Relaxed surfaces of SnTeNb2Fe2 (P-4m2)

Miller indices refer to the conventional cell with roughly a = 4.2 Å, c = 5.9 Å. A slab's termination, or an adsorbate's site, needn't be the most stable one. Unless it was free, the lattice is the bulk crystal's, which may come from another functional.

A (101) slab (10 Fe, 10 Nb, 5 Sn and 5 Te atoms), relaxed in r2SCAN+rVV10 with the first 14 atoms held:
30
Lattice="4.1799 0 0 0 7.2421 0 0 0 30.1403" pbc="T T F"
Fe 0 7.191 11.619
Fe 2.09 3.679 11.695
Nb 2.09 1.211 12.51
Nb 0 4.832 12.51
Sn 0 0.005 14.217
Te 2.09 3.626 14.217
Fe 0 4.779 15.032
Fe 2.09 1.266 15.108
Nb 0 2.419 15.923
Nb 2.09 6.04 15.923
Te 2.09 1.213 17.63
Sn 0 4.834 17.63
Fe 0 2.367 18.445
Fe 2.09 6.096 18.522
Te 2.09 1.197 7.362
Sn 0 4.828 7.516
Fe 0 2.377 8.211
Fe 2.09 6.062 8.324
Nb 0 0.031 9.072
Nb 2.09 3.587 9.071
Sn 0 2.422 10.807
Te 2.09 6.031 10.8
Nb 0 0 19.333
Nb 2.09 3.635 19.314
Sn 0 2.427 21.038
Te 2.09 6.042 21.094
Fe 2.09 3.668 21.916
Fe 0 7.206 21.868
Nb 2.09 1.261 22.641
Nb 0 4.803 22.693

A (112) slab (10 Fe, 10 Nb, 5 Sn and 5 Te atoms), relaxed in r2SCAN+rVV10:
30
Lattice="5.9112 0 0 0 8.3617 0 0 0 23.2354" pbc="T T F"
Sn 0.047 4.186 7.268
Te 0.091 8.354 7.251
Nb 2.996 0.033 7.537
Fe 4.427 2.029 7.558
Nb 2.957 4.162 7.579
Fe 4.378 6.331 7.632
Nb 5.855 2.071 9.463
Fe 1.508 4.227 9.524
Nb 5.856 6.297 9.455
Fe 1.511 8.327 9.457
Sn 2.911 2.09 9.589
Te 2.906 6.281 9.572
Sn 0.023 0.004 11.618
Nb 2.98 0.004 11.618
Te 0.01 4.185 11.618
Nb 2.966 4.185 11.618
Fe 4.423 6.229 11.56
Fe 4.423 2.14 11.675
Sn 2.911 6.28 13.647
Te 2.906 2.089 13.663
Fe 1.508 4.143 13.712
Fe 1.511 0.043 13.779
Nb 5.856 2.073 13.78
Nb 5.855 6.299 13.772
Fe 4.378 2.039 15.604
Nb 2.957 4.208 15.656
Fe 4.427 6.341 15.677
Nb 2.996 8.337 15.698
Te 0.091 0.016 15.984
Sn 0.047 4.183 15.968

A (100) slab (8 Fe, 8 Nb, 4 Sn and 4 Te atoms), relaxed in r2SCAN+rVV10 with the first 12 atoms held:
24
Lattice="4.1799 0 0 0 5.9141 0 0 0 29.4095" pbc="T T F"
Sn 0 0 11.57
Fe 2.09 1.545 11.57
Nb 0 2.957 11.57
Nb 2.09 0 13.66
Te 2.09 2.957 13.66
Fe 0 4.369 13.66
Sn 0 0 15.75
Fe 2.09 1.545 15.75
Nb 0 2.957 15.75
Nb 2.09 0 17.84
Te 2.09 2.957 17.84
Fe 0 4.369 17.84
Sn 0 5.896 7.254
Nb 0 2.926 7.459
Fe 2.09 1.542 7.588
Nb 2.09 0.034 9.423
Fe 0 4.339 9.434
Te 2.09 2.998 9.525
Sn 0 0.058 19.863
Fe 2.09 1.53 19.956
Nb 0 3.03 20.002
Nb 2.09 0.01 21.868
Fe 0 4.457 21.891
Te 2.09 2.896 22.213

A (001) slab (12 Fe, 12 Nb, 6 Sn and 6 Te atoms), relaxed in r2SCAN+rVV10 with the first 22 atoms held:
36
Lattice="5.9112 0 0 0 5.9112 0 0 0 32.5222" pbc="T T F"
Sn 0 0 11.759
Nb 2.956 0 11.759
Nb 0 2.956 11.759
Sn 2.956 2.956 11.759
Fe 1.478 1.478 13.304
Fe 4.433 4.433 13.304
Nb 0 0 14.716
Te 2.956 0 14.716
Te 0 2.956 14.716
Nb 2.956 2.956 14.716
Fe 4.433 1.478 16.129
Fe 1.478 4.433 16.129
Sn 0 0 17.673
Nb 2.956 0 17.673
Nb 0 2.956 17.673
Sn 2.956 2.956 17.673
Fe 1.478 1.478 19.218
Fe 4.433 4.433 19.218
Nb 0 0 20.63
Te 2.956 0 20.63
Te 0 2.956 20.63
Nb 2.956 2.956 20.63
Fe 4.433 4.433 7.736
Te 2.808 0.147 8.655
Te 0.147 2.808 8.655
Nb 3.072 3.072 8.923
Nb 5.794 5.794 8.923
Fe 4.433 1.478 10.254
Fe 1.478 4.433 10.254
Fe 4.433 1.478 22.04
Fe 1.478 4.433 22.04
Nb 2.802 0.154 23.506
Nb 0.154 2.802 23.506
Sn 3.116 3.116 23.711
Sn 5.751 5.751 23.711
Fe 1.478 1.478 24.801

A (201) slab (12 Fe, 12 Nb, 6 Sn and 6 Te atoms), relaxed in r2SCAN+rVV10 with the first 14 atoms held:
36
Lattice="4.1799 0 0 0 12.545 0 0 0 26.6031" pbc="T T F"
Nb 2.09 4.88 11.331
Sn 0 11.152 11.331
Fe 2.09 0.064 11.846
Nb 0 1.395 12.316
Te 2.09 7.668 12.316
Fe 0 8.999 12.787
Sn 0 4.183 13.302
Nb 2.09 10.456 13.302
Fe 2.09 5.64 13.816
Te 2.09 0.699 14.287
Nb 0 6.972 14.287
Fe 0 2.031 14.757
Nb 2.09 3.487 15.272
Sn 0 9.76 15.272
Sn 0 0.088 7.466
Fe 2.09 1.428 8.09
Nb 0 2.801 8.45
Te 2.09 9.068 8.352
Fe 0 10.429 8.84
Sn 0 5.6 9.315
Nb 2.09 11.856 9.335
Fe 2.09 7.009 9.922
Nb 0 8.369 10.295
Te 2.09 2.1 10.4
Fe 0 3.412 10.791
Fe 2.09 11.175 15.817
Nb 0 0.011 16.337
Te 2.09 6.307 16.291
Fe 0 7.61 16.757
Sn 0 2.863 17.194
Nb 2.09 9.082 17.194
Fe 2.09 4.261 17.74
Nb 0 5.592 18.195
Te 2.09 11.732 18.4
Fe 0 0.784 18.606
Nb 2.09 2.176 19.013
